Relaxed structures: ScNi4Zn

Biaxial strain was applied to ScNi4Zn in the (001) plane. Positive strain is tensile. The atoms and the rest of the lattice relaxed, so that the only stress is the imposed one.

ScNi4Zn (F-43m), relaxed in HISS:
{"group": "F-43m", "cell": {"a": 6.681}, "sites": [["Ni", "16e", 0.1241, 0.1241, 0.3759], ["Sc", "4a", 0, 0, 0], ["Zn", "4d", 0.25, 0.25, 0.75]]}

ScNi4Zn (F-43m), relaxed in HSE06:
{"group": "F-43m", "cell": {"a": 6.706}, "sites": [["Ni", "16e", 0.1242, 0.1242, 0.6242], ["Sc", "4a", 0, 0, 0], ["Zn", "4c", 0.25, 0.25, 0.25]]}

ScNi4Zn (F-43m), -0.75% biaxial strain in the (001) plane, relaxed in r2SCAN:
{"group": "I-4m2", "cell": {"a": 4.692, "c": 6.737}, "sites": [["Ni", "8i", 0, 0.2479, 0.3756], ["Sc", "2a", 0, 0, 0], ["Zn", "2d", 0, 0.5, 0.75]]}

ScNi4Zn (F-43m), -0.75% biaxial strain in the (001) plane, relaxed in PBEsol:
{"group": "I-4m2", "cell": {"a": 4.675, "c": 6.711}, "sites": [["Ni", "8i", 0, 0.2481, 0.3755], ["Sc", "2a", 0, 0, 0], ["Zn", "2d", 0, 0.5, 0.75]]}

ScNi4Zn (F-43m), -0.75% biaxial strain in the (001) plane, relaxed in HISS:
{"group": "I-4m2", "cell": {"a": 4.689, "c": 6.735}, "sites": [["Ni", "8i", 0, 0.248, 0.3756], ["Sc", "2a", 0, 0, 0], ["Zn", "2d", 0, 0.5, 0.75]]}

ScNi4Zn (F-43m), -0.75% biaxial strain in the (001) plane, relaxed in HSE06:
{"group": "I-4m2", "cell": {"a": 4.706, "c": 6.76}, "sites": [["Ni", "8i", 0, 0.2481, 0.3756], ["Sc", "2a", 0, 0, 0], ["Zn", "2d", 0, 0.5, 0.75]]}

ScNi4Zn (F-43m), +0.75% biaxial strain in the (001) plane, relaxed in r2SCAN:
{"group": "I-4m2", "cell": {"a": 4.763, "c": 6.637}, "sites": [["Ni", "8i", 0, 0.2485, 0.3762], ["Sc", "2a", 0, 0, 0], ["Zn", "2d", 0, 0.5, 0.75]]}

ScNi4Zn (F-43m), +0.75% biaxial strain in the (001) plane, relaxed in PBEsol:
{"group": "I-4m2", "cell": {"a": 4.745, "c": 6.611}, "sites": [["Ni", "8i", 0, 0.2487, 0.6239], ["Sc", "2a", 0, 0, 0], ["Zn", "2c", 0, 0.5, 0.25]]}

ScNi4Zn (F-43m), +0.75% biaxial strain in the (001) plane, relaxed in HISS:
{"group": "I-4m2", "cell": {"a": 4.76, "c": 6.628}, "sites": [["Ni", "8i", 0, 0.2485, 0.6239], ["Sc", "2a", 0, 0, 0], ["Zn", "2c", 0, 0.5, 0.25]]}

ScNi4Zn (F-43m), +0.75% biaxial strain in the (001) plane, relaxed in HSE06:
{"group": "I-4m2", "cell": {"a": 4.777, "c": 6.652}, "sites": [["Ni", "8i", 0, 0.2486, 0.3761], ["Sc", "2a", 0, 0, 0], ["Zn", "2d", 0, 0.5, 0.75]]}

ScNi4Zn (F-43m), +1.5% biaxial strain in the (001) plane, relaxed in r2SCAN:
{"group": "I-4m2", "cell": {"a": 4.799, "c": 6.588}, "sites": [["Ni", "8i", 0, 0.2489, 0.3766], ["Sc", "2a", 0, 0, 0], ["Zn", "2d", 0, 0.5, 0.75]]}

ScNi4Zn (F-43m), +1.5% biaxial strain in the (001) plane, relaxed in PBEsol:
{"group": "I-4m2", "cell": {"a": 4.781, "c": 6.563}, "sites": [["Ni", "8i", 0, 0.2491, 0.3764], ["Sc", "2a", 0, 0, 0], ["Zn", "2d", 0, 0.5, 0.75]]}

ScNi4Zn (F-43m), +1.5% biaxial strain in the (001) plane, relaxed in HISS:
{"group": "I-4m2", "cell": {"a": 4.795, "c": 6.575}, "sites": [["Ni", "8i", 0, 0.2488, 0.3764], ["Sc", "2a", 0, 0, 0], ["Zn", "2d", 0, 0.5, 0.75]]}

ScNi4Zn (F-43m), +1.5% biaxial strain in the (001) plane, relaxed in HSE06:
{"group": "I-4m2", "cell": {"a": 4.813, "c": 6.599}, "sites": [["Ni", "8i", 0, 0.2489, 0.3764], ["Sc", "2a", 0, 0, 0], ["Zn", "2d", 0, 0.5, 0.75]]}

ScNi4Zn (F-43m), +1.5% biaxial strain in the (001) plane, other dimensions held, relaxed in r2SCAN:
{"group": "I-4m2", "cell": {"a": 4.799, "c": 6.686}, "sites": [["Ni", "8i", 0, 0.2485, 0.3763], ["Sc", "2a", 0, 0, 0], ["Zn", "2d", 0, 0.5, 0.75]]}

ScNi4Zn (F-43m), +1.5% biaxial strain in the (001) plane, other dimensions held, relaxed in PBEsol:
{"group": "I-4m2", "cell": {"a": 4.781, "c": 6.661}, "sites": [["Ni", "8i", 0, 0.2487, 0.3761], ["Sc", "2a", 0, 0, 0], ["Zn", "2d", 0, 0.5, 0.75]]}

ScNi4Zn (F-43m), +1.5% biaxial strain in the (001) plane, other dimensions held, relaxed in HISS:
{"group": "I-4m2", "cell": {"a": 4.795, "c": 6.681}, "sites": [["Ni", "8i", 0, 0.2485, 0.3761], ["Sc", "2a", 0, 0, 0], ["Zn", "2d", 0, 0.5, 0.75]]}

ScNi4Zn (F-43m), +1.5% biaxial strain in the (001) plane, other dimensions held, relaxed in HSE06:
{"group": "I-4m2", "cell": {"a": 4.813, "c": 6.706}, "sites": [["Ni", "8i", 0, 0.2486, 0.3761], ["Sc", "2a", 0, 0, 0], ["Zn", "2d", 0, 0.5, 0.75]]}
